Relaxed point defects in In2CaO4 (P4122)

Each is one defect in a periodic cell, named by the atoms that it adds and removes. Nearby atoms may have rearranged, and its site needn't be the most stable one. Unless it was free, the lattice is the bulk crystal's, which may come from another functional.

One O vacancy (Ca16In32O63, charge +2), loosely relaxed in r2SCAN:
111
Lattice="6.5229 6.5229 -9.1988 6.5229 -6.5229 -9.1988 -6.5229 6.5229 -9.1988" pbc="T T T"
O 6.435 5.008 -25.164
O 8.114 3.37 -23.061
O 5.152 6.613 -23.135
O 4.99 3.358 -22.965
In 6.546 4.841 -22.993
Ca 3.295 4.913 -22.999
In 4.772 8.081 -21.641
O 6.602 4.975 -20.809
Ca 1.667 3.277 -20.708
Ca 8.203 3.266 -20.733
O 3.21 5.033 -20.684
O 3.056 8.09 -20.634
In 4.94 4.934 -19.535
Ca 3.31 1.62 -18.556
O 1.58 0.099 -18.53
O 1.508 6.582 -18.49
Ca 9.8 1.643 -18.439
In 0.023 1.659 -18.426
In 6.562 1.68 -18.444
O 4.975 3.165 -18.422
O 8.083 3.202 -18.39
O 5.001 0.099 -18.282
O 11.522 0.084 -18.327
O 1.618 3.145 -18.349
O 4.983 6.62 -18.287
Ca 3.214 8.163 -18.335
O 1.523 9.729 -18.321
In 1.583 4.902 -17.228
O -0.157 1.534 -16.271
O 3.393 -1.401 -16.171
In 5.112 -0.146 -16.172
In 11.361 -0.007 -16.17
O 6.415 1.538 -16.245
O -0.083 8.047 -16.198
O 9.886 -1.542 -16.111
O 9.819 1.535 -16.096
Ca 4.99 3.344 -16.143
O 3.366 4.942 -16.148
In 4.875 6.533 -16.096
Ca -1.626 9.777 -16.097
O 6.552 -1.641 -15.988
O -0.095 4.962 -15.97
O 6.47 4.993 -15.996
O 3.348 8.066 -16.043
In 8.105 1.582 -14.937
In 1.593 8.125 -14.945
In 0.552 1.647 -14.344
O 5.03 -0.038 -14.022
O -1.543 6.404 -13.91
O 5.005 6.432 -13.927
O 4.978 -3.157 -13.779
O 8.121 -3.184 -13.821
In 6.558 -1.691 -13.789
Ca 3.272 -1.561 -13.829
O -1.328 3.114 -13.822
O 4.988 3.307 -13.844
O 8.074 3.317 -13.808
O 1.542 3.36 -13.808
Ca -3.229 4.814 -13.795
In 0.032 4.914 -13.801
Ca 3.272 4.864 -13.812
In 6.54 4.867 -13.808
O 1.512 -0.06 -13.652
O 8.069 -0.083 -13.666
O 1.56 6.455 -13.688
In 4.909 1.594 -12.665
In -1.564 8.108 -12.688
O 6.599 -1.556 -11.627
O 0.074 5 -11.621
O 6.589 5.007 -11.639
O -3.315 8.06 -11.569
O 3.202 8.066 -11.552
O 3.206 -1.53 -11.504
In 1.668 -0.019 -11.472
In 8.115 -0.014 -11.467
O 3.181 1.539 -11.528
Ca 1.663 3.281 -11.475
Ca 8.087 3.284 -11.451
O -3.331 4.949 -11.482
O 3.189 4.978 -11.485
In -4.863 6.516 -11.534
In 1.675 6.528 -11.514
O 0.078 1.544 -11.428
O 6.557 1.527 -11.367
O 0.096 8.07 -11.406
In 4.931 -1.577 -10.36
In -1.589 4.915 -10.359
In 4.93 4.924 -10.366
O 4.999 -3.338 -9.27
O 1.53 0.092 -9.32
O 1.539 6.602 -9.327
Ca 3.272 1.637 -9.199
In 0.003 1.661 -9.189
In 6.507 1.651 -9.179
O -1.553 3.175 -9.232
O 1.551 3.169 -9.185
O 4.975 3.193 -9.223
O 4.978 0.069 -9.069
In 1.618 -1.575 -8.066
In 1.673 4.909 -8.096
In -4.945 4.974 -8.032
Ca 4.833 -3.241 -6.991
O -0.073 1.538 -7.008
O 3.331 -1.546 -6.91
In 4.863 -0.004 -6.895
O 3.35 1.545 -6.869
Ca -1.645 3.238 -6.885
In 1.611 1.582 -5.743
O 1.584 -0.12 -4.501
In -1.572 1.597 -3.469
O 0.115 1.549 -2.209

One Ca vacancy (Ca15In32O64, charge -2), relaxed in r2SCAN:
111
Lattice="6.5229 6.5229 -9.1988 6.5229 -6.5229 -9.1988 -6.5229 6.5229 -9.1988" pbc="T T T"
O 6.442 4.985 -25.178
O 4.985 6.442 -23.118
O 5.001 3.347 -22.995
O 8.079 3.332 -23.027
In 6.532 4.866 -23.005
In 4.923 8.112 -21.85
O 6.634 4.995 -20.834
Ca 8.187 3.262 -20.692
O 3.224 5.039 -20.696
In 1.653 6.526 -20.71
O 3.18 8.083 -20.726
Ca 1.813 3.217 -20.55
In 4.958 4.967 -19.565
O 5.078 3.278 -18.474
O 1.536 6.635 -18.526
Ca 9.789 1.636 -18.403
In 0.107 1.657 -18.357
In 6.424 1.657 -18.446
O 8.075 3.161 -18.383
Ca 3.264 8.186 -18.402
O 1.534 9.705 -18.379
O 5.081 0.005 -18.266
O 11.511 0.095 -18.272
O 1.455 3.276 -18.331
O 4.991 6.636 -18.276
In 8.068 4.897 -17.259
In 1.569 4.964 -17.239
Ca 4.714 3.216 -16.255
In 4.799 0.019 -16.16
O -0.112 1.536 -16.18
O 6.402 1.556 -16.245
O -0.076 8.059 -16.223
O 3.332 -1.594 -16.118
O 9.846 -1.549 -16.139
In 11.377 -0.001 -16.105
O 9.84 1.541 -16.068
O 3.304 5.038 -16.108
In 4.875 6.526 -16.093
O 3.348 8.082 -16.079
O 6.443 -1.533 -15.963
O -0.106 4.994 -15.97
O 6.397 4.956 -15.997
O 3.35 1.506 -15.833
In 8.058 1.586 -14.988
In 1.605 8.113 -14.954
In 1.558 1.585 -14.927
O 5.012 -0.116 -13.924
O -1.526 6.425 -13.943
O 4.983 6.451 -13.913
O 4.985 -3.201 -13.764
O 8.078 -3.183 -13.791
In 6.54 -1.674 -13.783
Ca 9.78 -1.651 -13.801
Ca 3.278 -1.641 -13.803
O -1.551 3.331 -13.776
O 1.528 3.347 -13.808
O 4.972 3.339 -13.815
O 8.066 3.322 -13.842
In 6.51 4.849 -13.823
In -0.004 4.866 -13.799
Ca 3.271 4.871 -13.804
O 1.532 -0.099 -13.661
O 8.068 -0.072 -13.692
O 1.543 6.443 -13.685
In 4.918 1.584 -12.72
In -1.551 8.108 -12.676
O -3.347 8.03 -11.777
O 6.653 -1.566 -11.609
O 0.088 4.985 -11.626
O 6.607 4.99 -11.642
O 3.221 -1.543 -11.465
In 1.674 -0.004 -11.497
O 3.192 1.549 -11.538
Ca 1.645 3.268 -11.496
Ca 8.143 3.264 -11.513
O -3.326 4.928 -11.486
O 3.205 4.975 -11.466
In 1.674 6.523 -11.5
O 3.21 8.064 -11.537
O 6.65 -4.968 -11.361
O 0.081 1.536 -11.382
O 6.578 1.531 -11.404
In -4.795 6.541 -11.445
O 0.119 8.06 -11.424
In 4.984 -1.627 -10.345
In -1.596 4.949 -10.349
In 4.97 4.96 -10.347
O 1.537 0.075 -9.318
O -5.071 6.53 -9.339
O 1.542 6.618 -9.332
O 4.979 -3.363 -9.222
Ca 3.264 1.64 -9.203
In 0.01 1.662 -9.19
In 6.518 1.661 -9.216
O -1.529 3.183 -9.227
O 1.552 3.191 -9.172
O 4.976 3.191 -9.235
O 4.99 0.074 -9.088
In -4.92 4.948 -8.059
In 1.557 4.959 -8.059
O -0.051 1.531 -7.002
Ca 4.865 -3.262 -6.912
O 3.308 -1.543 -6.941
In 4.854 -0.005 -6.908
O 3.337 1.549 -6.868
Ca -1.615 3.264 -6.894
Ca 4.884 3.268 -6.91
In 1.61 1.584 -5.687
Ca 3.25 -1.641 -4.603
O 1.515 -0.117 -4.483
In -1.531 1.586 -3.418

One Ca vacancy (Ca15In32O64, charge -1, atomic moments summing to 0.8 μB), relaxed in r2SCAN:
111
Lattice="6.5229 6.5229 -9.1988 6.5229 -6.5229 -9.1988 -6.5229 6.5229 -9.1988" pbc="T T T"
O 6.442 4.989 -25.18
O 4.987 6.442 -23.117
O 4.998 3.349 -22.992
O 8.076 3.332 -23.027
In 6.533 4.868 -23.01
In 4.922 8.115 -21.851
O 6.634 4.993 -20.837
Ca 8.188 3.26 -20.698
O 3.213 5.03 -20.693
In 1.65 6.532 -20.712
O 3.18 8.077 -20.726
Ca 1.793 3.228 -20.552
In 4.956 4.999 -19.588
O 5.073 3.275 -18.503
O 1.536 6.632 -18.528
In 0.095 1.635 -18.355
In 6.436 1.631 -18.449
Ca 9.788 1.637 -18.403
O 8.051 3.163 -18.38
Ca 3.264 8.188 -18.402
O 1.534 9.707 -18.38
O 5.055 0.018 -18.278
O 11.509 0.091 -18.272
O 1.458 3.275 -18.303
O 4.991 6.633 -18.275
In 8.074 4.91 -17.257
In 1.571 4.996 -17.216
O 6.392 1.553 -16.253
Ca 4.734 3.228 -16.253
In 4.815 0.001 -16.169
O -0.114 1.534 -16.185
O -0.074 8.054 -16.221
O 3.336 -1.586 -16.118
O 9.847 -1.553 -16.136
In 11.371 -0.004 -16.102
O 9.835 1.541 -16.072
O 3.315 5.029 -16.111
In 4.877 6.531 -16.09
O 3.348 8.078 -16.078
O 6.448 -1.536 -15.966
O -0.107 4.993 -15.966
O 6.399 4.954 -15.999
O 3.33 1.511 -15.858
In 8.055 1.586 -14.989
In 1.607 8.115 -14.953
In 1.528 1.588 -14.911
O 5.003 -0.102 -13.941
O -1.532 6.427 -13.939
O 4.992 6.449 -13.911
O 4.991 -3.199 -13.761
O 8.08 -3.193 -13.777
In 6.539 -1.674 -13.784
Ca 3.277 -1.646 -13.803
Ca 9.778 -1.65 -13.804
O -1.547 3.332 -13.777
O 1.531 3.349 -13.811
O 4.971 3.329 -13.83
O 8.061 3.324 -13.845
In 6.512 4.848 -13.821
In -0.005 4.868 -13.794
Ca 3.272 4.873 -13.802
O 1.538 -0.097 -13.666
O 8.059 -0.073 -13.694
O 1.542 6.442 -13.687
In 4.921 1.588 -12.706
In -1.524 8.111 -12.692
O -3.327 8.034 -11.748
O 6.651 -1.568 -11.606
O 0.087 4.988 -11.624
O 6.603 4.988 -11.639
O 3.218 -1.545 -11.465
In 1.674 -0.003 -11.498
O 3.191 1.548 -11.539
Ca 1.643 3.266 -11.495
Ca 8.146 3.26 -11.513
O -3.33 4.936 -11.488
O 3.205 4.97 -11.47
In 1.681 6.519 -11.503
O 3.215 8.064 -11.534
O 6.659 -4.97 -11.352
O 0.08 1.531 -11.383
O 6.579 1.531 -11.402
In -4.809 6.524 -11.436
O 0.12 8.057 -11.42
In -1.598 4.942 -10.352
In 4.977 -1.615 -10.347
In 4.961 4.951 -10.344
O 1.535 0.075 -9.321
O -5.045 6.543 -9.325
O 1.545 6.613 -9.333
O 5 -3.36 -9.225
Ca 3.264 1.639 -9.203
In 0.009 1.664 -9.192
In 6.518 1.663 -9.214
O -1.53 3.184 -9.226
O 1.553 3.188 -9.174
O 4.976 3.188 -9.233
O 4.992 0.074 -9.085
In -4.919 4.942 -8.055
In 1.567 4.95 -8.062
O -0.052 1.53 -7.003
Ca 4.863 -3.263 -6.907
O 3.31 -1.545 -6.942
In 4.853 -0.003 -6.907
O 3.338 1.548 -6.868
Ca -1.618 3.26 -6.894
Ca 4.886 3.266 -6.911
In 1.609 1.588 -5.7
Ca 3.252 -1.646 -4.604
O 1.524 -0.103 -4.466
In -1.527 1.586 -3.417

One In vacancy (Ca16In31O64, charge -3), relaxed in r2SCAN:
111
Lattice="6.5229 6.5229 -9.1988 6.5229 -6.5229 -9.1988 -6.5229 6.5229 -9.1988" pbc="T T T"
In 4.945 6.532 -25.357
O 6.466 4.915 -25.148
O 4.958 6.391 -23.108
O 4.976 3.306 -22.958
O 8.065 3.332 -23.01
Ca 3.244 4.842 -22.968
In 6.505 4.853 -22.982
In 4.942 8.1 -21.916
O 6.57 4.974 -20.794
Ca 8.169 3.263 -20.68
O 3.158 4.985 -20.682
In 1.658 6.533 -20.71
O 3.209 8.07 -20.747
Ca 1.66 9.791 -20.708
In 4.872 4.89 -19.536
O 8.066 0.101 -18.528
Ca 9.968 1.64 -18.48
O 1.542 6.668 -18.53
In 6.526 1.652 -18.399
O 4.98 3.157 -18.419
O 8.073 3.157 -18.38
Ca 3.275 8.174 -18.414
O 1.557 9.68 -18.378
O 4.984 0.101 -18.272
Ca 3.086 1.64 -18.324
O 1.764 3.394 -18.35
O 4.987 6.6 -18.287
O 11.321 -0.11 -18.24
In 1.623 5.01 -17.223
In 1.59 11.437 -17.244
Ca -1.474 3.227 -16.262
O 6.451 1.537 -16.211
O -0.078 8.075 -16.205
O 3.356 -1.565 -16.108
O 9.851 -1.558 -16.067
In 4.869 0.001 -16.106
O 9.9 1.562 -16.101
Ca 4.875 3.264 -16.121
O 3.377 5.022 -16.085
In 4.894 6.527 -16.104
O 3.339 8.077 -16.075
O 6.462 -1.528 -15.995
O -0.096 1.495 -16.002
O 3.365 1.543 -15.997
O 6.476 4.974 -16.006
O -0.05 5.055 -15.954
In 8.169 1.578 -14.999
In 1.584 1.587 -14.922
In 1.589 8.115 -14.937
O 4.997 6.422 -13.952
O 4.986 -0.084 -13.922
O -1.538 6.451 -13.907
O 4.961 -3.169 -13.806
O 8.047 -3.185 -13.805
In 6.528 -1.657 -13.807
Ca 3.252 -1.64 -13.807
O -1.524 3.338 -13.797
O 4.981 3.331 -13.79
O 8.072 3.307 -13.843
O 1.563 3.354 -13.795
In -0.004 4.865 -13.794
Ca 3.272 4.883 -13.792
In 6.541 4.852 -13.819
O 8.063 -0.071 -13.696
O 1.537 6.439 -13.679
O 1.526 -0.101 -13.65
In 4.933 1.591 -12.665
In -1.643 8.1 -12.604
O 6.582 4.914 -11.653
O 6.574 -1.466 -11.648
O 0.061 4.994 -11.605
O 3.159 8.066 -11.606
O 3.145 -1.503 -11.513
In 1.629 0.003 -11.498
O 3.184 1.554 -11.526
Ca 1.626 3.27 -11.494
O -3.326 4.965 -11.536
O 3.167 4.957 -11.492
In 1.655 6.523 -11.495
O -3.375 8.084 -11.503
O 0.066 1.542 -11.384
O 6.601 1.553 -11.397
O 0.074 8.058 -11.389
Ca 7.997 -3.295 -11.338
In 4.9 -1.512 -10.378
In 4.935 4.914 -10.359
In -1.641 4.97 -10.349
O -4.791 6.412 -9.363
O 4.778 -3.135 -9.256
O 1.535 0.077 -9.315
In -0.001 1.661 -9.202
Ca 3.246 1.653 -9.186
In 6.523 1.675 -9.201
O -1.54 3.2 -9.235
O 1.538 3.201 -9.167
O 4.966 3.157 -9.224
O 4.978 0.145 -9.072
In 1.648 -1.631 -8.065
In 1.642 4.97 -8.052
O -0.066 1.542 -7.018
O 3.367 -1.54 -6.924
In 4.866 0.01 -6.892
O 3.314 1.547 -6.854
Ca -1.627 3.271 -6.909
Ca 4.866 3.268 -6.894
In 1.581 1.577 -5.685
Ca 3.28 -1.68 -4.635
O 1.565 -0.133 -4.495
In -1.582 1.587 -3.481
O 0.098 1.495 -2.4
In 1.579 0.009 -2.246

One In vacancy (Ca16In31O64, charge -2, atomic moments summing to 0.8 μB), loosely relaxed in r2SCAN:
111
Lattice="6.5229 6.5229 -9.1988 6.5229 -6.5229 -9.1988 -6.5229 6.5229 -9.1988" pbc="T T T"
In 4.955 6.531 -25.337
O 6.462 4.913 -25.143
O 4.963 6.394 -23.099
O 4.974 3.306 -22.951
O 8.067 3.333 -23.008
Ca 3.25 4.845 -22.965
In 6.508 4.85 -22.977
O 6.58 4.972 -20.791
Ca 8.168 3.255 -20.685
O 3.144 4.959 -20.656
In 1.664 6.534 -20.717
O 3.21 8.065 -20.746
Ca 1.661 9.788 -20.714
In 4.888 4.903 -19.541
O 8.077 0.109 -18.524
Ca 9.971 1.62 -18.473
O 1.539 6.662 -18.534
In 6.523 1.655 -18.4
O 4.95 3.158 -18.425
O 8.097 3.156 -18.376
Ca 3.276 8.18 -18.415
O 1.556 9.685 -18.381
O 4.969 0.11 -18.277
Ca 3.077 1.623 -18.328
O 1.675 3.401 -18.335
O 4.986 6.602 -18.289
O 11.359 -0.106 -18.243
In 1.607 5.064 -17.189
In 1.583 11.428 -17.231
O 6.454 1.537 -16.218
Ca -1.468 3.208 -16.205
O -0.078 8.067 -16.209
O 3.351 -1.56 -16.111
O 9.86 -1.546 -16.075
In 4.866 0.004 -16.108
O 9.911 1.559 -16.108
Ca 4.879 3.257 -16.116
O 3.369 5.008 -16.104
In 4.89 6.528 -16.109
O 3.332 8.071 -16.077
O 6.458 -1.526 -16.004
O -0.076 1.49 -16.024
O 3.355 1.546 -16.012
O 6.467 4.973 -16.01
O -0.061 5.046 -15.947
In 8.173 1.578 -15.005
In 1.588 1.582 -14.91
In 1.586 8.119 -14.934
O 4.993 6.419 -13.96
O 4.987 -0.082 -13.923
O 8.074 3.307 -13.851
O -1.543 6.45 -13.903
O 4.965 -3.168 -13.805
O 8.05 -3.184 -13.81
In 6.53 -1.653 -13.823
Ca 3.255 -1.642 -13.807
O -1.526 3.34 -13.789
O 4.979 3.334 -13.792
O 1.559 3.356 -13.796
In -0.006 4.87 -13.778
Ca 3.27 4.883 -13.794
In 6.539 4.85 -13.824
O 8.068 -0.073 -13.7
O 1.536 6.441 -13.679
O 1.532 -0.106 -13.642
In -1.575 1.579 -12.705
In 4.938 1.596 -12.668
In 4.938 8.105 -12.69
In -1.648 8.1 -12.597
O 6.586 -1.477 -11.655
O 6.585 4.913 -11.659
O 0.066 4.997 -11.597
O 3.169 8.068 -11.59
O 3.156 -1.517 -11.497
In 1.635 0.003 -11.493
O 3.192 1.547 -11.525
Ca 1.633 3.27 -11.493
O -3.336 4.978 -11.527
O 3.172 4.962 -11.49
In 1.657 6.526 -11.494
O -3.387 8.083 -11.494
Ca 7.993 -3.313 -11.393
O 0.073 1.542 -11.381
O 6.602 1.545 -11.393
O 0.07 8.059 -11.384
In 4.918 -1.465 -10.41
In 4.941 4.905 -10.372
In -1.639 4.97 -10.349
O -4.832 6.418 -9.36
O 4.859 -3.13 -9.266
O 1.537 0.079 -9.313
In 0 1.666 -9.202
Ca 3.247 1.656 -9.186
In 6.523 1.682 -9.202
O -1.541 3.203 -9.237
O 1.541 3.202 -9.166
O 4.967 3.162 -9.222
O 4.984 0.138 -9.07
In 1.636 -1.621 -8.061
In 1.639 4.969 -8.053
O -0.071 1.544 -7.021
O 3.38 -1.564 -6.947
In 4.86 0.01 -6.886
O 3.313 1.542 -6.857
Ca -1.633 3.271 -6.91
Ca 4.864 3.264 -6.889
In 1.576 1.579 -5.698
Ca 3.275 -1.677 -4.637
O 1.56 -0.129 -4.503
O 0.078 1.492 -2.376
In 1.568 0.009 -2.265

One interstitial O atom (Ca16In32O65, charge -2), loosely relaxed in r2SCAN:
113
Lattice="6.5229 6.5229 -9.1988 6.5229 -6.5229 -9.1988 -6.5229 6.5229 -9.1988" pbc="T T T"
In 4.872 6.534 -25.261
O 6.432 4.991 -25.154
O 8.117 3.384 -23.093
O 4.985 6.468 -23.096
O 4.978 3.373 -22.955
Ca 3.26 4.902 -22.968
In 6.53 4.878 -22.976
Ca 8.283 3.265 -20.757
O 6.679 5.007 -20.849
Ca 1.686 3.266 -20.681
O 3.183 5.053 -20.66
In 1.654 6.524 -20.669
O 3.171 8.09 -20.704
Ca 1.632 9.763 -20.664
O 4.764 2.761 -19.709
In 4.991 4.849 -19.522
O 1.524 0.083 -18.469
O 8.045 0.096 -18.512
Ca 3.273 1.615 -18.491
In 6.509 1.904 -18.538
O 8.344 3.153 -18.492
O 1.51 6.609 -18.478
Ca 9.825 1.569 -18.398
In 0.012 1.681 -18.363
Ca 3.248 8.167 -18.377
O 5.037 0.138 -18.32
O 1.569 3.197 -18.34
O 4.947 6.66 -18.282
In -0.03 8.161 -18.345
O 1.507 9.703 -18.326
O 11.558 0.046 -18.233
O 5.952 3.967 -17.877
In 7.893 4.831 -17.303
In 1.57 4.939 -17.207
In 1.578 11.453 -17.217
O 6.483 1.57 -16.276
O 3.36 -1.482 -16.16
In 4.92 0.056 -16.157
O -0.097 1.576 -16.194
O -0.114 8.049 -16.178
O 9.848 -1.529 -16.117
O 3.372 1.606 -16.124
O 3.336 4.966 -16.12
In 4.875 6.527 -16.09
O 6.433 -1.521 -15.971
O 9.862 1.535 -16.042
Ca 4.964 3.309 -16.017
O -0.123 4.999 -15.958
O 3.318 8.072 -16.047
Ca -1.669 9.776 -16.04
O 6.49 5.168 -15.731
In 1.619 1.638 -14.986
In 8.1 1.614 -14.947
In 1.565 8.104 -14.915
O 5.008 -0.031 -13.953
O 4.913 6.468 -13.865
O 8.051 -3.167 -13.817
O 4.967 -3.146 -13.772
Ca 3.272 -1.568 -13.842
In 6.521 -1.637 -13.787
O 8.036 3.324 -13.767
O -1.595 3.374 -13.756
O 1.511 3.357 -13.829
In -0.051 4.914 -13.773
Ca 3.242 4.878 -13.799
O -1.568 6.512 -13.839
O 8.043 -0.055 -13.666
O 1.552 -0.025 -13.708
O 4.955 3.327 -13.702
In 6.47 4.881 -13.691
O 1.55 6.408 -13.695
In -1.612 1.62 -12.635
In 4.926 1.571 -12.605
In -1.618 8.256 -12.421
O -3.557 7.939 -11.664
O 6.593 -1.533 -11.599
O 0.08 4.964 -11.605
O 3.251 -1.477 -11.53
In 1.653 0.011 -11.495
O 3.179 1.556 -11.493
Ca 1.623 3.253 -11.499
O 3.19 4.942 -11.453
O 6.557 4.939 -11.535
In 1.695 6.497 -11.482
O 0.292 8.027 -11.504
O 3.251 8.031 -11.517
O 0.065 1.556 -11.382
O -3.372 4.937 -11.417
O 6.57 -4.963 -11.329
O 6.585 1.522 -11.329
In 4.92 -1.593 -10.312
In 4.888 4.901 -10.275
In -1.593 4.96 -10.346
O 1.503 0.08 -9.317
O 5.003 -3.334 -9.197
In -0.025 1.659 -9.19
O -1.562 3.214 -9.217
O 1.527 3.2 -9.168
O 4.942 3.155 -9.172
Ca 3.212 1.616 -9.149
O 4.958 0.073 -9.034
In 1.571 4.963 -8.053
O -0.098 1.592 -6.997
Ca 4.8 -3.222 -6.894
O 3.225 -1.527 -6.927
Ca -1.66 3.281 -6.896
In 4.789 0.003 -6.834
O 3.29 1.566 -6.832
In 1.552 1.558 -5.691
Ca 3.204 -1.583 -4.574
O 1.459 -0.087 -4.413
In -1.568 1.627 -3.451
In 1.564 -0.051 -2.25

One interstitial O atom (Ca16In32O65, charge -1, atomic moments summing to 0.9 μB), loosely relaxed in r2SCAN:
113
Lattice="6.5229 6.5229 -9.1988 6.5229 -6.5229 -9.1988 -6.5229 6.5229 -9.1988" pbc="T T T"
In 4.873 6.533 -25.266
O 6.436 4.992 -25.152
O 8.098 3.369 -23.063
O 4.986 6.467 -23.095
Ca 3.254 4.905 -22.984
In 6.53 4.881 -22.979
O 4.979 3.368 -22.936
O 6.662 5.004 -20.838
Ca 1.681 3.284 -20.669
Ca 8.261 3.261 -20.733
O 3.168 5.063 -20.679
In 1.642 6.549 -20.683
O 3.171 8.1 -20.709
Ca 1.631 9.784 -20.675
O 4.73 2.819 -19.599
In 4.954 4.964 -19.576
O 1.523 0.08 -18.484
O 8.056 0.082 -18.506
In 6.538 1.795 -18.477
O 1.518 6.618 -18.49
Ca 3.237 1.602 -18.412
Ca 9.832 1.57 -18.402
In 0.007 1.678 -18.372
O 8.284 3.131 -18.445
In -0.026 8.17 -18.355
Ca 3.241 8.194 -18.381
O 5.024 0.136 -18.297
O 1.564 3.2 -18.333
O 4.943 6.673 -18.283
O 1.505 9.719 -18.342
O 11.559 0.049 -18.242
O 5.819 3.901 -17.946
In 7.946 4.841 -17.31
In 1.564 4.955 -17.214
In 1.578 11.457 -17.218
O 6.462 1.565 -16.256
O -0.098 1.571 -16.2
O -0.104 8.053 -16.185
O 3.355 -1.504 -16.149
O 9.857 -1.534 -16.116
In 4.909 0.027 -16.128
O 9.861 1.536 -16.051
O 3.352 1.573 -16.088
O 3.326 4.967 -16.114
In 4.859 6.522 -16.101
O 3.32 8.073 -16.053
O 6.441 -1.531 -15.965
Ca 4.903 3.271 -15.991
O -0.121 5.002 -15.959
Ca -1.656 9.779 -16.048
O 6.456 5.074 -15.833
In 1.592 1.629 -14.961
In 8.105 1.614 -14.949
In 1.57 8.108 -14.921
O 5.002 -0.045 -13.936
O 4.95 6.459 -13.894
O 4.972 -3.158 -13.766
O 8.057 -3.171 -13.808
Ca 3.268 -1.591 -13.824
In 6.522 -1.643 -13.78
O 8.046 3.339 -13.79
O -1.584 3.375 -13.763
O 1.519 3.358 -13.821
In -0.038 4.909 -13.777
Ca 3.248 4.887 -13.786
O -1.557 6.509 -13.849
O 8.041 -0.053 -13.673
O 1.547 -0.04 -13.696
O 4.963 3.337 -13.703
In 6.493 4.883 -13.734
O 1.547 6.423 -13.682
In -1.612 1.626 -12.641
In 4.922 1.575 -12.608
In -1.579 8.223 -12.467
O 6.597 -1.526 -11.598
O 0.08 4.976 -11.605
O 6.576 4.972 -11.57
O -3.462 7.993 -11.597
O 3.229 -1.495 -11.506
In 1.654 0.013 -11.496
O 3.176 1.555 -11.496
Ca 1.625 3.257 -11.493
In 1.695 6.498 -11.482
O 3.245 8.034 -11.523
O 0.062 1.55 -11.38
O 3.195 4.948 -11.45
O -3.36 4.968 -11.431
O 0.248 8.026 -11.445
O 6.599 -4.96 -11.346
O 6.585 1.543 -11.34
In 4.925 -1.586 -10.319
In 4.916 4.905 -10.298
In -1.59 4.963 -10.343
O 1.495 0.069 -9.316
O 4.995 -3.336 -9.21
Ca 3.222 1.618 -9.157
In -0.022 1.669 -9.192
O -1.557 3.221 -9.213
O 1.531 3.192 -9.162
O 4.948 3.164 -9.181
O 4.966 0.077 -9.042
In 1.582 4.948 -8.044
O -0.096 1.562 -7.003
Ca 4.812 -3.226 -6.9
O 3.239 -1.524 -6.931
Ca -1.652 3.271 -6.889
In 4.804 0.008 -6.848
O 3.304 1.57 -6.84
In 1.562 1.582 -5.713
Ca 3.223 -1.589 -4.583
O 1.482 -0.072 -4.433
In -1.56 1.613 -3.452
In 1.601 -0.022 -2.267

One interstitial Ca atom (Ca17In32O64, charge +2), loosely relaxed in r2SCAN:
113
Lattice="6.5229 6.5229 -9.1988 6.5229 -6.5229 -9.1988 -6.5229 6.5229 -9.1988" pbc="T T T"
O 6.404 4.949 -25.159
O 4.959 6.395 -23.107
O 8.022 3.355 -23.004
In 6.529 4.896 -23.009
O 4.917 3.301 -22.712
In 4.945 8.024 -21.764
O 3.027 4.943 -20.794
O 6.479 4.877 -20.803
O 3.312 1.74 -20.729
Ca 8.194 3.247 -20.715
O 3.152 8.098 -20.734
O 6.55 1.585 -20.565
In 4.617 3.718 -20.567
Ca 6.098 5.122 -18.569
O 8.051 0.111 -18.508
O 4.933 3.168 -18.539
O 1.509 6.633 -18.518
In 6.512 1.622 -18.365
Ca 9.762 1.686 -18.367
O 1.528 3.181 -18.389
Ca 3.224 8.223 -18.389
O 1.495 9.754 -18.376
O 4.962 0.108 -18.26
O 11.477 0.1 -18.271
Ca 3.19 1.602 -18.341
O 7.955 3.314 -18.344
O 4.951 6.864 -18.111
In 1.664 4.945 -17.287
In 1.558 11.47 -17.234
O 9.847 -1.552 -16.158
O -0.031 1.453 -16.216
O 6.418 1.572 -16.218
O -0.095 8.084 -16.178
O 3.288 -1.489 -16.098
In 4.842 0.024 -16.076
In 11.377 -0.014 -16.103
O 3.325 1.573 -16.06
O 9.858 1.559 -16.054
Ca 4.844 3.267 -16.061
O 3.374 5.022 -16.104
O 6.472 5.008 -16.083
In -1.545 6.482 -16.118
O 6.42 -1.49 -15.967
Ca -1.514 3.185 -16.044
O 0.02 4.946 -15.977
In 4.827 6.646 -16.015
O 3.293 8.155 -16.022
In 1.603 1.576 -14.916
In 8.092 1.612 -14.95
In 1.575 8.126 -14.916
O -1.492 6.266 -13.976
Ca 9.651 -1.565 -13.898
O 4.934 -0.043 -13.905
O 8.053 3.367 -13.855
O 5.012 6.459 -13.893
O 8.015 -3.157 -13.823
Ca 3.236 -1.622 -13.784
In 6.466 -1.616 -13.789
O 1.621 3.305 -13.782
O 4.99 3.361 -13.778
In 0.076 4.774 -13.8
Ca 3.281 4.904 -13.766
In 6.532 4.887 -13.815
O 4.939 -3.156 -13.732
O 7.988 -0.033 -13.68
O -1.457 3.239 -13.717
Ca -3.201 4.759 -13.729
O 1.506 -0.07 -13.62
O 1.515 6.457 -13.643
In -1.535 7.8 -12.728
In 4.924 1.624 -12.631
In 4.906 8.134 -12.639
O 6.532 -1.476 -11.618
O 0.077 5.021 -11.61
O 6.581 5.003 -11.625
Ca 7.978 -3.234 -11.51
In 1.679 0.022 -11.47
In 8.142 0.037 -11.495
O 3.196 1.549 -11.468
Ca 1.651 3.265 -11.459
Ca 8.14 3.296 -11.485
O -3.327 5.077 -11.459
In 1.67 6.519 -11.476
O 3.175 8.071 -11.498
O 3.144 -1.538 -11.442
O 6.585 1.585 -11.363
O 3.187 4.98 -11.445
O 0.105 1.498 -11.294
In 4.905 -1.578 -10.328
In 4.932 4.928 -10.319
In -1.588 4.967 -10.329
O -5.015 6.602 -9.343
In 6.498 -4.875 -9.195
O 4.966 -3.327 -9.203
O 1.489 -0.02 -9.237
In 6.503 1.687 -9.187
O 4.948 3.192 -9.168
O -1.569 3.273 -9.19
O 4.968 0.086 -9.062
Ca 3.245 1.633 -9.146
In -0.017 1.776 -9.114
O 1.559 3.204 -9.136
In 1.558 4.96 -8.038
In 1.856 -1.615 -7.818
O -0.069 1.626 -6.932
Ca 4.845 3.244 -6.856
Ca -1.679 3.318 -6.873
O 3.544 -1.623 -6.805
O 3.368 1.469 -6.809
In 1.604 1.608 -5.706
O 1.602 -0.099 -4.47
In 1.625 0.014 -2.305
O 0.055 1.511 -2.18
